Relaxed structures from a DFT study of these cases:
- Al in place of one Ta atom 1.3 Å below the Al-terminated Al3Ta(110) surface
- Al in place of one Ta atom 4.0 Å below the Al-terminated Al3Ta(110) surface

They can include metastable forms, forms that only their symmetry keeps from distorting, and reference structures, such as a clean host or a free molecule. Many lattices were held, and may come from another functional. Learned potentials proposed many of the starting structures, and made any amorphous part.

A slab (43 Al and 11 Ta atoms), relaxed in rev-vdW-DF2 with the first 18 atoms held:
54
Lattice="8.5481 0 0 -4.2741 8.1571 0 0 0 24.4" pbc="T T F"
Al 2.137 1.359 5.5
Al 6.411 1.359 5.5
Al -2.137 4.079 5.5
Al 2.137 4.079 5.5
Al -2.137 6.798 5.5
Al 2.137 6.798 5.5
Ta 0 0 6.859
Al 4.274 0 6.859
Al 0 2.719 6.859
Ta 4.274 2.719 6.859
Ta 0 5.438 6.859
Al 4.274 5.438 6.859
Al 2.137 1.359 8.219
Al 6.411 1.359 8.219
Al -2.137 4.079 8.219
Al 2.137 4.079 8.219
Al -2.137 6.798 8.219
Al 2.137 6.798 8.219
Ta 4.274 0.006 9.598
Ta 0 2.713 9.598
Al 4.274 2.726 9.58
Al 0 5.438 9.598
Ta 4.274 5.438 9.621
Al 4.274 8.15 9.58
Al 2.137 1.359 10.936
Al 6.411 1.359 10.936
Al 2.147 4.084 10.95
Al 6.401 4.084 10.95
Al -2.147 6.792 10.949
Al 2.147 6.792 10.95
Al 4.274 0.003 12.299
Al 0 2.716 12.299
Ta 4.274 2.724 12.282
Ta 0 5.438 12.333
Ta 4.274 8.152 12.282
Al 4.274 5.438 12.466
Al 2.137 1.359 13.619
Al 6.411 1.359 13.619
Al 2.16 4.06 13.676
Al 6.389 4.06 13.676
Al -2.16 6.816 13.676
Al 2.16 6.816 13.676
Ta 0 2.74 14.98
Ta 0 8.136 14.979
Al 4.274 2.737 15.188
Al 0 5.438 15.168
Al 4.274 8.139 15.188
Al 4.273 5.438 15.576
Al 2.137 1.359 16.259
Al 6.411 1.36 16.259
Al -2.022 4.07 16.454
Al 2.022 4.07 16.454
Al -2.022 6.806 16.454
Al 2.021 6.806 16.454

A slab (43 Al and 11 Ta atoms), relaxed in rev-vdW-DF2 with the first 18 atoms held:
54
Lattice="8.5481 0 0 -4.2741 8.1571 0 0 0 24.4" pbc="T T F"
Al 2.137 1.359 5.5
Al 6.411 1.359 5.5
Al -2.137 4.079 5.5
Al 2.137 4.079 5.5
Al -2.137 6.798 5.5
Al 2.137 6.798 5.5
Ta 0 0 6.859
Al 4.274 0 6.859
Al 0 2.719 6.859
Ta 4.274 2.719 6.859
Ta 0 5.438 6.859
Al 4.274 5.438 6.859
Al 2.137 1.359 8.219
Al 6.411 1.359 8.219
Al -2.137 4.079 8.219
Al 2.137 4.079 8.219
Al -2.137 6.798 8.219
Al 2.137 6.798 8.219
Ta 4.274 0 9.643
Ta 0 2.705 9.617
Al 4.274 2.72 9.582
Al 0 5.437 9.582
Ta 4.274 5.452 9.617
Al 0 0 9.673
Al 2.123 1.378 10.94
Al 6.425 1.378 10.94
Al -2.151 6.779 10.94
Al 2.151 6.779 10.94
Al -2.137 4.078 10.95
Al 2.137 4.079 10.95
Al 4.274 0 12.333
Al 0 2.7 12.317
Ta 4.274 2.698 12.305
Ta 0 5.458 12.305
Al 4.275 5.457 12.317
Al 0 0 13.014
Al 2.203 1.403 13.717
Al 6.346 1.403 13.717
Al -2.136 4.078 13.662
Al 2.138 4.078 13.662
Al -2.071 6.752 13.717
Al 2.072 6.752 13.717
Ta 4.275 -0.001 15.02
Ta 0.001 2.659 15.017
Ta 4.275 5.497 15.017
Al 4.275 2.769 15.25
Al 0.001 5.387 15.251
Al 0.001 -0.001 15.754
Al -2.137 4.078 16.321
Al 2.138 4.078 16.321
Al 2.192 1.381 16.356
Al 6.358 1.381 16.355
Al -2.082 6.775 16.355
Al 2.084 6.775 16.355
